Relaxed structures from a DFT study of interstitial Cl in amorphous In-Zn oxide (In:Zn = 1:2)

They can include metastable forms and reference structures, such as a clean host or a free molecule. Learned potentials proposed many of the starting structures, and made any amorphous part.

A periodic cell (ClIn24O84Zn48, charge -1), relaxed in r2SCAN:
157
Lattice="12.443 0 0 0 12.443 0 0 0 12.443" pbc="T T T"
O 11.671 11.474 0.001
O 8.835 6.007 0.094
O 1.523 6.461 0.115
O 8.987 9.589 0.212
O 3.688 10.729 0.372
In 3.777 6.123 0.546
Zn 7.738 1.773 0.558
In 11.098 9.491 0.574
In 4.343 0.324 0.665
O 2.138 0.312 1.036
Zn 0.691 1.622 1.108
O 4.046 8.185 1.053
O 8.608 0.038 1.187
O 11.117 1.986 1.232
O 4.769 2.355 1.182
O 0.756 9.615 1.418
O 11.28 7.527 1.461
Zn 6.035 7.971 1.525
O 6.584 10.285 1.47
O 5.797 5.843 1.567
O 0.779 3.719 1.682
Zn 3.171 3.247 1.78
In 1.041 7.561 1.811
In 7.873 5.201 1.885
In 10.557 12.439 1.851
O 7.616 3.025 2.1
Zn 11.325 3.603 2.313
In 8.43 9.64 2.309
O 7.85 7.643 2.392
In 3.776 9.911 2.401
O 3.281 5.165 2.467
O 10.454 10.28 2.581
O 9.853 4.875 2.724
Zn 6.58 11.799 2.69
O 0.055 0.098 2.807
Zn 5.788 2.516 2.816
O 4.502 12.009 2.768
Zn 2.467 0.203 3.047
Zn 10.693 6.6 3.03
Zn 0.465 10.618 3.111
Zn 1.494 4.762 3.181
O 2.518 2.108 3.263
O 0.179 6.199 3.293
O 2.416 7.899 3.41
In 5.083 5.454 3.543
Zn 8.331 1.829 3.614
O 5.155 8.929 3.657
O 6.559 0.961 3.757
O 2.348 10.833 3.81
O 9.908 0.671 3.934
O 7.216 5.382 4.025
O 7.797 10.726 4.006
O 11.456 3.222 4.267
Zn 8.031 7.127 4.306
O 5.039 3.513 4.409
Zn 10.596 9.427 4.448
In 11.979 1.175 4.53
Zn 9.592 4.129 4.545
O 0.048 9.312 4.516
O 10.001 7.536 4.571
Zn 4.913 0.299 4.709
In 0.845 7.412 4.841
In 3.806 8.18 5.049
Zn 6.369 9.747 4.989
O 1.878 4.758 5.108
Zn 8.954 11.84 5.106
In 2.961 2.824 5.155
O 8.261 2.933 5.232
O 4.709 6.298 5.468
Zn 6.649 4.029 5.626
O 7.376 8.226 5.719
Zn 1.488 10.309 5.651
O 0.187 11.928 5.681
O 0.899 2.179 5.895
O 5.584 11.316 5.857
O 3.678 1.045 6.029
In 12.37 4.203 5.976
O 9.967 10.375 6.017
O 10.262 4.877 6.196
O 2.08 8.369 6.238
Zn 10.537 6.806 6.359
Zn 3.307 5.412 6.494
O 0.033 6.368 6.478
Zn 6.263 7.062 6.809
O 4.829 8.813 6.753
O 8.564 0.138 6.921
Zn 8.064 1.983 6.923
Zn 8.635 9.181 6.868
Zn 11.24 11.384 7.018
In 1.435 0.527 7.135
O 3.222 3.625 7.166
O 7.258 5.309 7.195
Zn 6.784 11.975 7.246
O 6.266 2.734 7.339
O 2.348 11.091 7.374
In 4.371 10.735 7.526
Zn 9.106 4.497 7.699
O 9.639 7.746 7.747
Zn 1.275 7.242 7.803
In 4.392 1.965 7.968
O 7.497 10.253 8.036
O 12.215 3.625 8.064
O 3.04 6.418 8.144
Cl 0.078 9.55 8.054
O 11.917 0.34 8.179
O 5.282 0.045 8.446
O 9.181 2.656 8.37
Zn 11.069 2.068 8.477
Zn 1.726 3.374 8.478
Zn 4.229 7.896 8.453
O 2.375 1.561 8.708
Zn 6.301 4.194 8.67
O 6.163 7.507 8.814
Zn 8.184 6.66 8.92
Zn 8.781 11.483 8.852
O 0.09 7.068 9.345
O 3.905 9.611 9.323
O 9.766 5.344 9.392
Zn 2.044 10.29 9.404
In 11.843 5.128 9.527
In 10.559 8.525 9.514
O 4.624 3.64 9.629
Zn 6.908 9.222 9.588
O 10.341 10.662 9.554
Zn 3.378 5.253 9.768
O 1.513 4.624 9.957
Zn 8.751 1.743 10.116
O 7.132 5.201 10.077
O 8.556 8.18 10.138
O 7.879 0.054 10.208
In 11.641 12.086 10.347
O 10.743 1.5 10.368
O 1.287 11.806 10.447
Zn 5.742 12.435 10.372
Zn 2.111 1.181 10.635
Zn 5.958 6.548 10.672
O 6.052 10.463 10.836
O 4.045 6.694 10.928
Zn 8.728 4.696 11.034
Zn 0.914 7.661 11.047
O 4.019 1.017 11.067
O 1.994 9.231 11.143
O 11.373 8.127 11.402
Zn 4.428 2.888 11.457
In 4.352 9.145 11.505
O 11.488 4.686 11.638
O 0.835 2.217 11.65
O 8.754 2.886 11.701
Zn 10.848 2.692 11.887
Zn 8.242 7.852 12.029
O 6.292 7.957 11.957
In 1.153 4.282 12.058
In 7.572 11.207 12.175
O 6.329 0.501 12.349
O 3.249 4.152 12.337
Zn 10.791 6.384 12.402
In 1.553 10.965 12.413

A periodic cell (ClIn24O84Zn48, charge -1), relaxed in HSE06:
157
Lattice="12.443 0 0 0 12.443 0 0 0 12.443" pbc="T T T"
O 8.831 6.004 0.11
O 1.519 6.471 0.131
O 8.979 9.6 0.208
O 3.688 10.733 0.375
Zn 7.749 1.774 0.555
In 3.769 6.134 0.556
In 11.083 9.491 0.574
In 4.339 0.33 0.659
O 2.13 0.299 1.027
Zn 0.69 1.621 1.098
O 4.058 8.193 1.053
O 8.619 0.039 1.18
O 11.121 1.98 1.235
O 4.753 2.351 1.182
O 0.739 9.612 1.404
O 11.28 7.532 1.454
Zn 6.041 7.952 1.51
O 6.586 10.3 1.466
O 5.802 5.842 1.578
O 0.79 3.726 1.683
Zn 3.168 3.256 1.784
In 1.029 7.57 1.813
In 7.874 5.195 1.9
In 10.554 12.439 1.856
O 7.615 3.032 2.095
Zn 11.339 3.593 2.326
In 8.417 9.656 2.298
O 7.85 7.668 2.392
In 3.804 9.931 2.393
O 3.293 5.173 2.467
O 10.433 10.28 2.571
O 9.853 4.871 2.731
Zn 6.582 11.808 2.69
O 0.038 0.096 2.812
Zn 5.787 2.517 2.807
O 4.507 12.019 2.757
Zn 2.477 0.204 3.03
Zn 10.692 6.6 3.023
Zn 0.476 10.619 3.097
Zn 1.503 4.791 3.181
O 2.522 2.107 3.269
O 0.179 6.216 3.293
O 2.399 7.884 3.408
In 5.087 5.45 3.544
Zn 8.327 1.834 3.619
O 5.13 8.944 3.667
O 6.559 0.969 3.755
O 2.356 10.828 3.785
O 9.908 0.672 3.938
O 7.212 5.397 4.019
O 7.791 10.724 4.002
O 11.464 3.209 4.278
Zn 8.03 7.145 4.299
O 5.04 3.522 4.401
Zn 10.592 9.431 4.442
In 11.976 1.166 4.532
O 0.043 9.324 4.506
Zn 9.611 4.128 4.558
O 10.004 7.535 4.569
Zn 4.932 0.304 4.719
In 0.834 7.435 4.832
In 3.792 8.178 5.039
Zn 6.36 9.746 4.99
O 1.871 4.73 5.109
Zn 8.951 11.835 5.11
In 2.95 2.816 5.155
O 8.268 2.939 5.234
O 4.695 6.305 5.454
Zn 6.653 4.025 5.625
Zn 1.492 10.321 5.637
O 7.374 8.23 5.723
O 0.182 11.935 5.686
O 0.891 2.165 5.899
O 5.575 11.313 5.868
O 3.693 1.064 6.022
In 12.378 4.196 5.978
O 9.969 10.374 6.017
O 10.285 4.871 6.205
O 2.076 8.377 6.217
Zn 10.546 6.801 6.355
Zn 3.3 5.409 6.489
O 0.046 6.367 6.453
O 4.806 8.824 6.742
Zn 6.263 7.061 6.803
O 8.538 0.132 6.92
Zn 8.064 1.981 6.924
Zn 8.643 9.173 6.872
Zn 11.26 11.356 7.03
In 1.417 0.53 7.145
O 3.221 3.62 7.158
O 7.271 5.31 7.207
O 6.263 2.731 7.345
Zn 6.773 11.948 7.264
O 2.346 11.112 7.356
In 4.351 10.738 7.517
Zn 9.127 4.482 7.706
Zn 1.264 7.234 7.794
O 9.659 7.745 7.752
In 4.389 1.963 7.95
O 7.507 10.242 8.049
O 12.222 3.633 8.066
O 3.034 6.424 8.137
Cl 0.111 9.536 8.074
O 11.925 0.332 8.187
O 5.265 0.042 8.446
O 9.194 2.638 8.367
Zn 4.221 7.91 8.44
Zn 11.086 2.064 8.488
Zn 1.734 3.374 8.482
O 2.378 1.557 8.7
Zn 6.293 4.195 8.672
O 6.149 7.503 8.805
Zn 8.185 6.645 8.924
Zn 8.778 11.475 8.863
O 3.902 9.622 9.32
O 9.777 5.331 9.397
O 0.086 7.057 9.352
Zn 2.048 10.293 9.421
In 11.85 5.125 9.535
In 10.555 8.52 9.516
O 10.366 10.654 9.509
O 4.614 3.644 9.623
Zn 6.903 9.21 9.593
Zn 3.369 5.266 9.773
O 1.511 4.621 9.964
Zn 8.771 1.731 10.118
O 7.13 5.201 10.081
O 8.56 8.167 10.134
O 7.886 0.043 10.223
In 11.639 12.067 10.35
O 10.76 1.479 10.374
Zn 5.731 12.422 10.373
O 1.277 11.799 10.463
Zn 2.11 1.169 10.63
Zn 5.95 6.553 10.664
O 6.05 10.458 10.845
O 4.043 6.692 10.945
Zn 8.721 4.698 11.042
O 4.017 1.02 11.077
Zn 0.909 7.669 11.053
O 2.007 9.232 11.156
O 11.364 8.138 11.398
Zn 4.413 2.897 11.454
In 4.354 9.152 11.514
O 11.501 4.688 11.637
O 0.852 2.23 11.654
O 8.767 2.881 11.693
Zn 10.857 2.685 11.887
O 6.291 7.962 11.946
Zn 8.24 7.856 12.028
In 1.159 4.286 12.063
In 7.561 11.216 12.182
O 3.248 4.171 12.341
O 6.325 0.5 12.359
Zn 10.789 6.385 12.399
In 1.553 10.954 12.418
O 11.66 11.458 12.435
